Relaxed structures from a DFT study of an adlayer of NH2 on Si-terminated TaSi2(10-12)

They can include metastable forms and reference structures, such as a clean host or a free molecule. Learned potentials proposed many of the starting structures, and made any amorphous part.

A slab (H24N12Si60Ta27), relaxed in rev-vdW-DF2 with the first 45 atoms held:
123
Lattice="14.3049 0 0 -4.6427 10.6756 0 0 0 25" pbc="T T F"
Si 10.787 1.638 6
Si 6.519 2.264 6.038
Si -0.298 5.197 6
Si 9.74 5.822 6.038
Si 2.923 8.755 6
Si -1.344 9.381 6.038
Si 13.721 0.529 6.488
Si 2.636 4.087 6.488
Si 5.857 7.646 6.488
Ta 8.317 0.564 6.88
Si 4.068 1.101 6.86
Ta 11.538 4.123 6.88
Si 7.289 4.66 6.86
Ta 0.454 7.681 6.88
Si 10.509 8.218 6.86
Ta 0.257 3.004 7.31
Ta 3.478 6.563 7.31
Ta 6.698 10.121 7.31
Ta 1.67 0.107 7.74
Ta 4.891 3.665 7.74
Ta 8.112 7.224 7.74
Si 9.069 3.049 7.759
Si -2.015 6.607 7.759
Si 1.205 10.166 7.759
Si 12.182 1.921 8.132
Si 1.098 5.48 8.132
Si 4.319 9.038 8.132
Si 6.761 2.045 8.581
Si 2.493 2.671 8.62
Si 9.981 5.604 8.581
Si 5.714 6.229 8.62
Si -1.103 9.162 8.581
Si 8.935 9.788 8.62
Si 9.695 0.936 9.069
Si -1.389 4.494 9.069
Si 1.831 8.053 9.069
Si 0.042 1.508 9.442
Si 3.263 5.067 9.442
Si 6.483 8.625 9.442
Ta 4.291 0.971 9.461
Ta 7.512 4.53 9.461
Ta 10.733 8.088 9.461
Ta 10.536 3.411 9.891
Ta -0.548 6.97 9.891
Ta 2.672 10.528 9.891
Ta 11.96 0.536 10.285
Si 5.055 3.454 10.325
Ta 0.865 4.078 10.306
Si 8.293 7.002 10.335
Ta 4.096 7.631 10.3
Si -2.824 10.578 10.326
Si 8.177 2.313 10.702
Si 11.386 5.874 10.714
Si 0.31 9.433 10.706
Si 12.769 3.109 11.145
Si 5.936 6.025 11.25
Si 9.139 9.562 11.224
Si 4.902 10.175 11.242
Si 2.678 2.483 11.258
Si 1.663 6.636 11.267
Si 5.672 1.38 11.723
Si 8.895 4.934 11.742
Si -2.195 8.519 11.715
Ta 0.225 1.44 11.976
Ta 3.492 4.996 11.966
Ta 6.72 8.515 11.958
Si 10.376 1.886 12.132
Si -0.764 5.518 12.074
Si 2.496 9.039 12.126
Ta 3.295 0.277 12.422
Ta 6.532 3.807 12.44
Ta 9.786 7.374 12.467
Si 12.133 0.227 12.856
Ta 7.937 0.847 12.861
Ta 11.15 4.402 12.888
Si 4.132 7.468 12.944
Ta 0.032 8.002 12.877
Si 0.805 3.894 12.986
Si 4.175 2.857 13.174
Si 7.438 6.394 13.198
Si -3.728 9.965 13.176
Si 8.792 3.151 13.484
Si 0.93 10.328 13.486
Si 12.62 2.351 13.714
Si -2.255 6.817 13.667
Si 2.288 5.408 14.132
Si 5.571 8.957 14.135
N 3.316 1.695 14.317
N 6.549 5.243 14.33
N 9.748 8.806 14.34
H 2.347 1.966 14.537
N 1.275 6.9 14.542
N 4.587 10.459 14.533
H 5.585 5.528 14.557
H 8.785 9.07 14.585
N 6.47 0.674 14.708
N 9.818 3.961 14.74
N -2.002 5.357 14.737
N -1.424 8.055 14.729
H -1.752 9.026 14.74
H 9.9 0.507 14.836
H 6.118 1.63 14.846
H -1.044 4.992 14.827
H 1.939 7.625 14.856
H 3.788 1.366 15.163
H 9.486 4.832 15.164
H 7.013 4.906 15.176
H 10.253 8.517 15.179
H 10.304 3.364 15.421
H 0.672 6.703 15.352
H 3.992 10.275 15.351
N 12.601 2.222 15.504
H 6.742 0.269 15.608
H 11.788 5.254 15.617
H -1.128 7.763 15.665
N 6.177 8.569 15.741
H 3.465 4.2 15.834
N 2.869 5.023 15.751
H 6.743 7.723 15.812
H 12.933 1.327 15.874
H -1.218 2.97 16.004
H 5.551 8.627 16.546
H 2.236 5.072 16.55

A slab (H24N12Si60Ta27), relaxed in rev-vdW-DF2 with the first 45 atoms held:
123
Lattice="14.3049 0 0 -4.6427 10.6756 0 0 0 25" pbc="T T F"
Si 10.787 1.638 6
Si 6.519 2.264 6.038
Si -0.298 5.197 6
Si 9.74 5.822 6.038
Si 2.923 8.755 6
Si -1.344 9.381 6.038
Si 13.721 0.529 6.488
Si 2.636 4.087 6.488
Si 5.857 7.646 6.488
Ta 8.317 0.564 6.88
Si 4.068 1.101 6.86
Ta 11.538 4.123 6.88
Si 7.289 4.66 6.86
Ta 0.454 7.681 6.88
Si 10.509 8.218 6.86
Ta 0.257 3.004 7.31
Ta 3.478 6.563 7.31
Ta 6.698 10.121 7.31
Ta 1.67 0.107 7.74
Ta 4.891 3.665 7.74
Ta 8.112 7.224 7.74
Si 9.069 3.049 7.759
Si -2.015 6.607 7.759
Si 1.205 10.166 7.759
Si 12.182 1.921 8.132
Si 1.098 5.48 8.132
Si 4.319 9.038 8.132
Si 6.761 2.045 8.581
Si 2.493 2.671 8.62
Si 9.981 5.604 8.581
Si 5.714 6.229 8.62
Si -1.103 9.162 8.581
Si 8.935 9.788 8.62
Si 9.695 0.936 9.069
Si -1.389 4.494 9.069
Si 1.831 8.053 9.069
Si 0.042 1.508 9.442
Si 3.263 5.067 9.442
Si 6.483 8.625 9.442
Ta 4.291 0.971 9.461
Ta 7.512 4.53 9.461
Ta 10.733 8.088 9.461
Ta 10.536 3.411 9.891
Ta -0.548 6.97 9.891
Ta 2.672 10.528 9.891
Ta 11.954 0.517 10.284
Si 5.056 3.443 10.321
Ta 0.876 4.077 10.297
Si 8.287 7.011 10.328
Ta 4.1 7.639 10.296
Si -2.802 10.563 10.351
Si 8.176 2.307 10.704
Si 11.397 5.872 10.694
Si 0.313 9.436 10.714
Si 2.704 2.457 11.243
Si 5.921 6.024 11.226
Si 1.664 6.637 11.24
Si 9.14 9.561 11.214
Si 12.756 3.06 11.251
Si 4.886 10.19 11.255
Si 8.904 4.926 11.714
Si 5.647 1.357 11.752
Si -2.223 8.496 11.751
Ta 3.486 5 11.948
Ta 6.703 8.538 11.947
Ta 0.272 1.378 11.979
Si 10.364 1.927 12.125
Si -0.766 5.466 12.099
Si 2.498 9.06 12.136
Ta 6.54 3.809 12.419
Ta 9.769 7.345 12.449
Ta 3.287 0.265 12.552
Ta 0.054 7.957 12.831
Si 12.013 0.367 12.916
Ta 7.92 0.862 12.88
Si 0.91 3.921 12.916
Ta 11.148 4.448 12.865
Si 4.103 7.484 12.939
Si 7.387 6.391 13.142
Si 4.221 2.928 13.156
Si -3.801 9.9 13.323
Si 8.802 3.201 13.497
Si 0.932 10.275 13.545
Si -2.16 6.808 13.642
Si 13.443 1.885 14.144
Si 2.319 5.458 14.128
Si 5.564 8.964 14.131
N 3.374 1.83 14.32
N 6.55 5.247 14.316
N 9.496 8.728 14.318
H 8.496 8.922 14.443
N -2.361 9.985 14.435
N 12.44 3.384 14.535
N 4.581 10.468 14.535
H 2.422 2.132 14.571
H 5.587 5.515 14.562
N 1.194 6.854 14.556
N 6.487 0.661 14.729
N 9.686 4.264 14.698
H -1.919 9.102 14.735
H 9.909 0.52 14.797
H -1.212 4.132 14.818
H 9.319 5.214 14.838
H 6.118 1.609 14.869
H 1.729 7.581 15.048
H 3.864 1.476 15.145
H 7.042 4.917 15.15
H 0.446 6.554 15.193
H 9.922 8.425 15.199
H -2.442 10.627 15.23
H 11.852 3.201 15.358
H 4.015 10.301 15.377
H 6.784 0.271 15.628
H 9.981 3.876 15.598
N 2.912 5.066 15.737
N 6.119 8.537 15.748
N -0.365 1.436 15.776
H 3.535 4.264 15.818
H 6.644 7.665 15.822
H -0.037 0.475 15.883
H 2.267 5.087 16.527
H 5.463 8.595 16.529
H 13.313 1.651 16.554

A slab (H30N15Si60Ta27), relaxed in rev-vdW-DF2 with the first 45 atoms held:
132
Lattice="14.3049 0 0 -4.6427 10.6756 0 0 0 25" pbc="T T F"
Si 10.787 1.638 6
Si 6.519 2.264 6.038
Si -0.298 5.197 6
Si 9.74 5.822 6.038
Si 2.923 8.755 6
Si -1.344 9.381 6.038
Si 13.721 0.529 6.488
Si 2.636 4.087 6.488
Si 5.857 7.646 6.488
Ta 8.317 0.564 6.88
Si 4.068 1.101 6.86
Ta 11.538 4.123 6.88
Si 7.289 4.66 6.86
Ta 0.454 7.681 6.88
Si 10.509 8.218 6.86
Ta 0.257 3.004 7.31
Ta 3.478 6.563 7.31
Ta 6.698 10.121 7.31
Ta 1.67 0.107 7.74
Ta 4.891 3.665 7.74
Ta 8.112 7.224 7.74
Si 9.069 3.049 7.759
Si -2.015 6.607 7.759
Si 1.205 10.166 7.759
Si 12.182 1.921 8.132
Si 1.098 5.48 8.132
Si 4.319 9.038 8.132
Si 6.761 2.045 8.581
Si 2.493 2.671 8.62
Si 9.981 5.604 8.581
Si 5.714 6.229 8.62
Si -1.103 9.162 8.581
Si 8.935 9.788 8.62
Si 9.695 0.936 9.069
Si -1.389 4.494 9.069
Si 1.831 8.053 9.069
Si 0.042 1.508 9.442
Si 3.263 5.067 9.442
Si 6.483 8.625 9.442
Ta 4.291 0.971 9.461
Ta 7.512 4.53 9.461
Ta 10.733 8.088 9.461
Ta 10.536 3.411 9.891
Ta -0.548 6.97 9.891
Ta 2.672 10.528 9.891
Ta 11.943 0.522 10.289
Si 5.074 3.428 10.341
Ta 0.881 4.064 10.295
Ta 4.108 7.63 10.294
Si 8.329 7.007 10.359
Si -2.792 10.573 10.368
Si 8.192 2.328 10.669
Si 11.4 5.876 10.703
Si 0.311 9.472 10.685
Si 5.906 5.962 11.202
Si 1.692 6.638 11.207
Si 9.166 9.514 11.207
Si 4.9 10.184 11.225
Si 2.7 2.424 11.286
Si 12.766 3.067 11.278
Si 5.608 1.349 11.744
Si 8.872 4.896 11.68
Si -2.241 8.516 11.731
Ta 0.238 1.357 12.044
Ta 3.482 4.973 11.961
Ta 6.702 8.543 11.965
Si 10.37 1.899 12.051
Si -0.731 5.418 12.074
Si 2.489 9.017 12.102
Ta 6.614 3.73 12.46
Ta 3.341 0.211 12.581
Ta 9.808 7.212 12.629
Ta 7.896 0.886 12.737
Ta 0.093 8.025 12.743
Si 12.191 0.21 12.864
Si 0.984 3.945 12.914
Ta 11.116 4.56 12.856
Si 4.138 7.46 12.919
Si 7.324 6.36 13.102
Si 4.284 2.916 13.193
Si -3.782 9.92 13.378
Si 9.005 3.032 13.641
Si -1.93 6.766 13.686
Si 1.123 10.281 13.661
Si 2.342 5.596 14.107
Si 5.412 9.086 14.077
Si -0.778 2.148 14.273
N 6.601 5.201 14.329
N 3.5 1.775 14.355
N 9.923 5.742 14.394
N 9.539 8.716 14.367
N 1.213 6.997 14.521
H 8.53 8.878 14.459
N -2.314 9.949 14.472
N 4.278 10.466 14.534
N 12.01 0.99 14.607
N 12.475 3.629 14.612
H 5.639 5.427 14.614
H 2.572 2.065 14.694
H -1.884 9.054 14.733
H 11.118 1.468 14.818
H 9.054 5.35 14.765
H -1.209 4.411 14.861
H 1.747 7.715 15.033
H 9.375 0.485 15.144
H 4.079 1.428 15.127
H 7.129 4.877 15.145
H 3.499 10.069 15.084
H 10.378 6.195 15.193
H 0.477 6.644 15.152
H 12.152 0.271 15.332
H 9.947 8.46 15.272
H -2.319 10.585 15.273
N 9.289 2.839 15.423
H 11.9 3.437 15.444
N -1.71 6.564 15.486
N 1.305 10.235 15.458
N 2.888 5.194 15.728
H 6.664 7.928 15.744
N 6.099 8.777 15.686
N 0.128 2.014 15.8
H 3.425 4.331 15.817
H 6.317 0.381 15.943
H 9.764 3.594 15.926
H 0.544 1.098 15.971
H 8.473 2.546 15.968
H 0.58 9.792 16.029
H -2.254 5.922 16.069
H -1.421 7.362 16.052
H 2.223 5.262 16.5
H 5.454 8.794 16.481
H -0.325 2.331 16.661

A slab (H30N15Si60Ta27), relaxed in rev-vdW-DF2 with the first 45 atoms held:
132
Lattice="14.3049 0 0 -4.6427 10.6756 0 0 0 25" pbc="T T F"
Si 10.787 1.638 6
Si 6.519 2.264 6.038
Si -0.298 5.197 6
Si 9.74 5.822 6.038
Si 2.923 8.755 6
Si -1.344 9.381 6.038
Si 13.721 0.529 6.488
Si 2.636 4.087 6.488
Si 5.857 7.646 6.488
Ta 8.317 0.564 6.88
Si 4.068 1.101 6.86
Ta 11.538 4.123 6.88
Si 7.289 4.66 6.86
Ta 0.454 7.681 6.88
Si 10.509 8.218 6.86
Ta 0.257 3.004 7.31
Ta 3.478 6.563 7.31
Ta 6.698 10.121 7.31
Ta 1.67 0.107 7.74
Ta 4.891 3.665 7.74
Ta 8.112 7.224 7.74
Si 9.069 3.049 7.759
Si -2.015 6.607 7.759
Si 1.205 10.166 7.759
Si 12.182 1.921 8.132
Si 1.098 5.48 8.132
Si 4.319 9.038 8.132
Si 6.761 2.045 8.581
Si 2.493 2.671 8.62
Si 9.981 5.604 8.581
Si 5.714 6.229 8.62
Si -1.103 9.162 8.581
Si 8.935 9.788 8.62
Si 9.695 0.936 9.069
Si -1.389 4.494 9.069
Si 1.831 8.053 9.069
Si 0.042 1.508 9.442
Si 3.263 5.067 9.442
Si 6.483 8.625 9.442
Ta 4.291 0.971 9.461
Ta 7.512 4.53 9.461
Ta 10.733 8.088 9.461
Ta 10.536 3.411 9.891
Ta -0.548 6.97 9.891
Ta 2.672 10.528 9.891
Ta 11.952 0.532 10.308
Si 5.061 3.441 10.338
Ta 0.868 4.075 10.288
Si 8.322 7.004 10.346
Ta 4.103 7.631 10.279
Si -2.816 10.571 10.327
Si 8.17 2.321 10.7
Si 11.409 5.867 10.7
Si 0.309 9.427 10.698
Si 2.724 2.432 11.211
Si 5.898 5.97 11.21
Si 9.2 9.53 11.219
Si 4.9 10.184 11.232
Si 12.746 3.099 11.287
Si 1.685 6.645 11.261
Si 5.652 1.363 11.709
Si 8.858 4.904 11.712
Si -2.191 8.516 11.718
Ta 0.231 1.432 12.037
Si 10.334 1.905 12.039
Ta 3.469 4.96 11.995
Ta 6.731 8.537 11.954
Si -0.641 5.467 12.064
Si 2.499 9.039 12.071
Ta 3.288 0.234 12.463
Ta 6.553 3.766 12.46
Ta 9.755 7.275 12.595
Si 12.185 0.174 12.849
Ta 7.897 0.846 12.81
Si 1.145 3.813 12.867
Ta 11.098 4.54 12.861
Si 4.213 7.458 12.857
Ta 0.12 8.005 12.884
Si 7.326 6.353 13.107
Si 4.189 2.834 13.194
Si -3.686 9.958 13.224
Si -2.115 6.797 13.383
Si 0.937 10.341 13.502
Si 8.946 3.053 13.644
Si 5.535 8.989 14.082
Si -0.91 2.11 14.229
N 3.342 1.665 14.34
N 6.595 5.224 14.348
Si 2.597 5.657 14.271
N 9.955 5.798 14.419
N 9.754 8.79 14.358
N 4.382 10.353 14.522
N 11.926 0.951 14.597
H 2.373 1.921 14.566
N 12.323 3.568 14.628
N 1.045 4.608 14.638
N 1.634 7.191 14.595
H 2.292 7.98 14.61
H 8.779 9.038 14.575
N 6.436 0.766 14.691
H 6.061 1.726 14.743
H 5.658 5.492 14.684
N -1.314 7.723 14.736
H 11.021 1.42 14.765
H 0.199 5.179 14.756
H 9.086 5.445 14.835
H -1.685 8.664 14.925
H -1.462 4.371 14.987
H 3.617 9.915 15.048
H 7.151 4.9 15.146
H 9.43 0.37 15.168
H 3.83 1.341 15.179
H 10.472 6.217 15.2
H 10.232 8.483 15.209
H 12.061 0.24 15.331
N 9.234 2.927 15.437
H 11.663 3.31 15.375
H 1.048 3.862 15.358
H 1.173 7.183 15.516
H 6.697 0.435 15.626
H -1.022 7.269 15.607
N 3.568 5.461 15.749
H 6.825 7.872 15.738
N 6.212 8.689 15.696
H 0.663 1.19 15.774
N 0.034 1.997 15.753
H 9.623 3.729 15.941
H 3.986 4.534 15.85
H 8.453 2.549 15.981
H 5.558 8.641 16.482
H -0.494 2.017 16.632
H 3.157 5.735 16.646

A slab (H30N15Si60Ta27), relaxed in rev-vdW-DF2 with the first 45 atoms held:
132
Lattice="14.3049 0 0 -4.6427 10.6756 0 0 0 25" pbc="T T F"
Si 10.787 1.638 6
Si 6.519 2.264 6.038
Si -0.298 5.197 6
Si 9.74 5.822 6.038
Si 2.923 8.755 6
Si -1.344 9.381 6.038
Si 13.721 0.529 6.488
Si 2.636 4.087 6.488
Si 5.857 7.646 6.488
Ta 8.317 0.564 6.88
Si 4.068 1.101 6.86
Ta 11.538 4.123 6.88
Si 7.289 4.66 6.86
Ta 0.454 7.681 6.88
Si 10.509 8.218 6.86
Ta 0.257 3.004 7.31
Ta 3.478 6.563 7.31
Ta 6.698 10.121 7.31
Ta 1.67 0.107 7.74
Ta 4.891 3.665 7.74
Ta 8.112 7.224 7.74
Si 9.069 3.049 7.759
Si -2.015 6.607 7.759
Si 1.205 10.166 7.759
Si 12.182 1.921 8.132
Si 1.098 5.48 8.132
Si 4.319 9.038 8.132
Si 6.761 2.045 8.581
Si 2.493 2.671 8.62
Si 9.981 5.604 8.581
Si 5.714 6.229 8.62
Si -1.103 9.162 8.581
Si 8.935 9.788 8.62
Si 9.695 0.936 9.069
Si -1.389 4.494 9.069
Si 1.831 8.053 9.069
Si 0.042 1.508 9.442
Si 3.263 5.067 9.442
Si 6.483 8.625 9.442
Ta 4.291 0.971 9.461
Ta 7.512 4.53 9.461
Ta 10.733 8.088 9.461
Ta 10.536 3.411 9.891
Ta -0.548 6.97 9.891
Ta 2.672 10.528 9.891
Ta 11.956 0.518 10.314
Ta 0.88 4.072 10.289
Ta 4.113 7.632 10.303
Si -2.8 10.552 10.341
Si 5.105 3.45 10.362
Si 8.322 7.004 10.358
Si 8.175 2.312 10.706
Si 11.392 5.886 10.685
Si 0.323 9.461 10.659
Si 2.662 2.406 11.218
Si 5.913 5.95 11.215
Si 1.697 6.653 11.207
Si 9.184 9.514 11.234
Si 12.761 3.094 11.275
Si 4.88 10.18 11.264
Si 5.616 1.345 11.705
Si 8.846 4.888 11.694
Si -2.25 8.486 11.746
Ta 0.228 1.4 12.02
Si 10.37 1.843 12.001
Ta 3.469 4.982 11.965
Ta 6.71 8.548 11.976
Si -0.715 5.444 12.081
Si 2.514 9.044 12.112
Ta 3.335 0.182 12.477
Ta 6.586 3.667 12.624
Ta 9.788 7.216 12.609
Ta 0.067 8.046 12.715
Ta 7.859 0.96 12.837
Ta 11.14 4.598 12.845
Si 12.213 0.202 12.89
Si 0.989 3.956 12.904
Si 4.138 7.462 12.931
Si 4.104 2.826 13.112
Si 7.316 6.376 13.125
Si -3.656 9.955 13.235
Si 9.197 3.062 13.628
Si -1.975 6.828 13.624
Si 1.071 10.223 13.628
Si 2.308 5.621 14.101
Si 5.426 9.082 14.089
N 3.372 1.67 14.335
Si -0.785 2.17 14.253
N 6.718 2.22 14.387
N 6.545 5.258 14.368
N 9.926 5.757 14.386
N 9.87 8.746 14.372
N 1.188 7.02 14.515
N 12.004 1.026 14.605
N 12.508 3.674 14.607
H 5.587 5.522 14.636
N 4.278 10.447 14.576
H 2.434 1.943 14.66
H 9.054 5.355 14.743
H 8.925 8.979 14.698
H 11.116 1.521 14.81
H 5.845 1.863 14.784
H -1.145 4.437 14.826
H 1.709 7.759 15.012
H 3.919 1.321 15.129
H 10.456 8.415 15.149
H 3.501 10.018 15.102
H 9.394 0.41 15.23
H 7.191 2.681 15.171
H 7.065 5.003 15.215
H 10.365 6.236 15.18
H 0.453 6.693 15.157
H 12.146 0.328 15.35
N 9.499 2.856 15.41
H 11.932 3.512 15.445
N -1.966 6.976 15.428
N 1.227 10.147 15.421
N 0.15 1.987 15.75
N 2.871 5.198 15.711
H 6.775 7.991 15.721
N 6.138 8.79 15.69
H 0.684 1.119 15.821
H 3.366 4.308 15.78
H -1.426 7.735 15.844
H 9.832 3.681 15.916
H 0.429 9.784 15.947
H 6.358 0.185 15.965
H 8.839 2.351 16.007
H -2.082 6.203 16.088
H 2.224 5.286 16.497
H 5.501 8.732 16.489
H -0.306 2.174 16.646

A slab (H30N15Si60Ta27), relaxed in rev-vdW-DF2 with the first 45 atoms held:
132
Lattice="14.3049 0 0 -4.6427 10.6756 0 0 0 25" pbc="T T F"
Si 10.787 1.638 6
Si 6.519 2.264 6.038
Si -0.298 5.197 6
Si 9.74 5.822 6.038
Si 2.923 8.755 6
Si -1.344 9.381 6.038
Si 13.721 0.529 6.488
Si 2.636 4.087 6.488
Si 5.857 7.646 6.488
Ta 8.317 0.564 6.88
Si 4.068 1.101 6.86
Ta 11.538 4.123 6.88
Si 7.289 4.66 6.86
Ta 0.454 7.681 6.88
Si 10.509 8.218 6.86
Ta 0.257 3.004 7.31
Ta 3.478 6.563 7.31
Ta 6.698 10.121 7.31
Ta 1.67 0.107 7.74
Ta 4.891 3.665 7.74
Ta 8.112 7.224 7.74
Si 9.069 3.049 7.759
Si -2.015 6.607 7.759
Si 1.205 10.166 7.759
Si 12.182 1.921 8.132
Si 1.098 5.48 8.132
Si 4.319 9.038 8.132
Si 6.761 2.045 8.581
Si 2.493 2.671 8.62
Si 9.981 5.604 8.581
Si 5.714 6.229 8.62
Si -1.103 9.162 8.581
Si 8.935 9.788 8.62
Si 9.695 0.936 9.069
Si -1.389 4.494 9.069
Si 1.831 8.053 9.069
Si 0.042 1.508 9.442
Si 3.263 5.067 9.442
Si 6.483 8.625 9.442
Ta 4.291 0.971 9.461
Ta 7.512 4.53 9.461
Ta 10.733 8.088 9.461
Ta 10.536 3.411 9.891
Ta -0.548 6.97 9.891
Ta 2.672 10.528 9.891
Ta 11.947 0.513 10.274
Si 5.073 3.428 10.341
Ta 0.882 4.064 10.295
Ta 4.109 7.634 10.299
Si 8.326 7.009 10.357
Si -2.791 10.573 10.368
Si 8.193 2.328 10.67
Si 11.396 5.88 10.699
Si 0.31 9.474 10.686
Si 5.904 5.965 11.201
Si 1.694 6.643 11.21
Si 9.161 9.518 11.2
Si 4.903 10.197 11.223
Si 2.704 2.42 11.288
Si 12.763 3.068 11.267
Si 5.606 1.348 11.739
Si 8.868 4.897 11.676
Si -2.248 8.52 11.736
Ta 0.237 1.363 12.019
Ta 3.479 4.974 11.971
Ta 6.704 8.556 11.966
Si 10.394 1.89 12.099
Si -0.743 5.425 12.071
Si 2.49 9.017 12.106
Ta 6.612 3.733 12.459
Ta 3.344 0.206 12.592
Ta 9.802 7.219 12.622
Ta 7.892 0.891 12.739
Ta 0.087 8.03 12.742
Ta 11.109 4.562 12.848
Si 12.186 0.264 12.891
Si 0.968 3.948 12.9
Si 4.147 7.47 12.929
Si 7.323 6.365 13.095
Si 4.291 2.918 13.199
Si -3.803 9.921 13.359
Si 9 3.036 13.646
Si -1.942 6.78 13.682
Si 1.133 10.275 13.671
Si 2.313 5.58 14.11
Si 5.424 9.116 14.079
Si -0.717 2.195 14.269
N 6.598 5.208 14.325
N 3.539 1.756 14.353
N 9.916 5.746 14.385
N 9.516 8.723 14.357
H 8.504 8.867 14.439
N 1.201 6.99 14.527
N -2.369 10.004 14.48
N 4.292 10.493 14.537
N 12.429 3.631 14.568
H 5.631 5.434 14.59
N 12.19 0.962 14.72
H 2.601 1.997 14.696
H 9.046 5.354 14.754
H -1.954 9.132 14.821
H -1.276 4.415 14.862
H 11.298 1.371 15.042
H 1.737 7.72 15.021
H 9.393 0.535 15.118
H 4.119 1.395 15.117
H 7.116 4.888 15.149
H 3.528 10.098 15.107
H 10.368 6.2 15.185
H 0.465 6.649 15.165
H 9.921 8.482 15.267
H -2.517 10.661 15.254
H 12.426 0.195 15.366
N 9.284 2.843 15.43
H 11.856 3.404 15.393
N -1.727 6.583 15.48
N 1.318 10.193 15.47
N 2.698 5.036 15.739
N 6.108 8.795 15.688
N 0.261 2.086 15.758
H 6.654 7.934 15.755
H 0.9 2.881 15.879
H 9.76 3.599 15.93
H 3.523 4.46 15.89
H 6.328 0.335 15.963
H 8.459 2.565 15.971
H -1.425 7.378 16.046
H 0.569 9.768 16.025
H -2.268 5.942 16.068
H 5.473 8.848 16.488
H -0.252 1.964 16.637
H 2.482 5.6 16.558

A slab (H36N18Si60Ta27), relaxed in rev-vdW-DF2 with the first 45 atoms held:
141
Lattice="14.3049 0 0 -4.6427 10.6756 0 0 0 25" pbc="T T F"
Si 10.787 1.638 6
Si 6.519 2.264 6.038
Si -0.298 5.197 6
Si 9.74 5.822 6.038
Si 2.923 8.755 6
Si -1.344 9.381 6.038
Si 13.721 0.529 6.488
Si 2.636 4.087 6.488
Si 5.857 7.646 6.488
Ta 8.317 0.564 6.88
Si 4.068 1.101 6.86
Ta 11.538 4.123 6.88
Si 7.289 4.66 6.86
Ta 0.454 7.681 6.88
Si 10.509 8.218 6.86
Ta 0.257 3.004 7.31
Ta 3.478 6.563 7.31
Ta 6.698 10.121 7.31
Ta 1.67 0.107 7.74
Ta 4.891 3.665 7.74
Ta 8.112 7.224 7.74
Si 9.069 3.049 7.759
Si -2.015 6.607 7.759
Si 1.205 10.166 7.759
Si 12.182 1.921 8.132
Si 1.098 5.48 8.132
Si 4.319 9.038 8.132
Si 6.761 2.045 8.581
Si 2.493 2.671 8.62
Si 9.981 5.604 8.581
Si 5.714 6.229 8.62
Si -1.103 9.162 8.581
Si 8.935 9.788 8.62
Si 9.695 0.936 9.069
Si -1.389 4.494 9.069
Si 1.831 8.053 9.069
Si 0.042 1.508 9.442
Si 3.263 5.067 9.442
Si 6.483 8.625 9.442
Ta 4.291 0.971 9.461
Ta 7.512 4.53 9.461
Ta 10.733 8.088 9.461
Ta 10.536 3.411 9.891
Ta -0.548 6.97 9.891
Ta 2.672 10.528 9.891
Ta 11.94 0.514 10.295
Ta 0.864 4.078 10.333
Ta 4.092 7.643 10.305
Si -2.785 10.547 10.332
Si 5.096 3.428 10.37
Si 8.332 7.008 10.359
Si 8.174 2.308 10.689
Si 11.394 5.883 10.687
Si 0.327 9.447 10.654
Si 2.73 2.372 11.159
Si 5.922 5.902 11.17
Si 1.704 6.623 11.227
Si 9.182 9.499 11.227
Si 12.769 3.069 11.289
Si 4.879 10.19 11.276
Si 5.649 1.32 11.645
Si 8.827 4.888 11.702
Si -2.27 8.501 11.788
Ta 0.25 1.356 12.049
Si 10.366 1.855 11.988
Ta 3.492 4.955 12.02
Si -0.754 5.45 11.981
Ta 6.684 8.534 12.028
Si 2.499 9.045 12.027
Ta 3.401 0.151 12.423
Ta 6.567 3.651 12.613
Ta 9.792 7.193 12.624
Ta 0.095 8.022 12.722
Si 12.261 0.176 12.841
Ta 7.875 0.98 12.829
Si 1.284 3.644 12.85
Ta 11.13 4.584 12.834
Si 4.402 7.29 12.828
Si 7.283 6.355 13.132
Si 3.977 2.784 13.342
Si -3.603 10.031 13.396
Si 9.162 3.098 13.596
Si 1.11 10.231 13.618
Si -1.91 6.768 13.659
Si -0.839 2.126 14.239
Si 2.369 5.72 14.197
Si 5.563 9.252 14.217
N 6.686 2.2 14.35
N 9.788 8.742 14.343
N 6.576 5.198 14.377
N 9.927 5.764 14.398
N 0.938 4.555 14.503
H 0.046 5.065 14.518
N 4.135 8.106 14.549
H 8.805 8.987 14.514
N -2.214 10.401 14.541
N 9.111 0.018 14.617
N 12.024 0.99 14.579
N 12.375 3.599 14.599
N 1.264 7.154 14.567
H 5.796 1.825 14.684
H 5.62 5.414 14.686
H 3.247 8.604 14.693
H 11.148 1.498 14.765
H 9.047 5.383 14.755
H 1.688 7.964 15.034
H -1.691 9.671 15.035
H 2.4 0.588 15.09
H 9.591 0.809 15.055
H -1.445 4.362 15.082
N 3.728 2.648 15.157
H 7.085 2.679 15.164
H 7.134 4.929 15.195
H 10.363 6.233 15.198
H 0.546 6.825 15.227
H 10.23 8.467 15.227
H 12.11 0.244 15.298
H 11.665 3.286 15.274
H 0.933 3.877 15.292
H 4.205 7.359 15.272
H 3.783 10.382 15.318
N 9.438 2.928 15.4
N 1.423 10.024 15.416
H 2.779 2.834 15.496
N -1.683 6.572 15.47
H 4.002 1.743 15.554
N 3.318 5.619 15.714
N 6.52 9.131 15.736
N 0.068 2.103 15.797
H 3.806 4.715 15.793
H 7.106 8.293 15.762
H 6.449 0.17 15.895
H 0.66 1.277 15.906
H 9.764 3.769 15.883
H 8.745 2.467 15.997
H -1.392 7.406 15.988
H 0.619 9.699 15.966
H -2.308 6.022 16.072
H -0.505 2.192 16.643
H 2.786 5.766 16.579
H 5.987 9.17 16.612
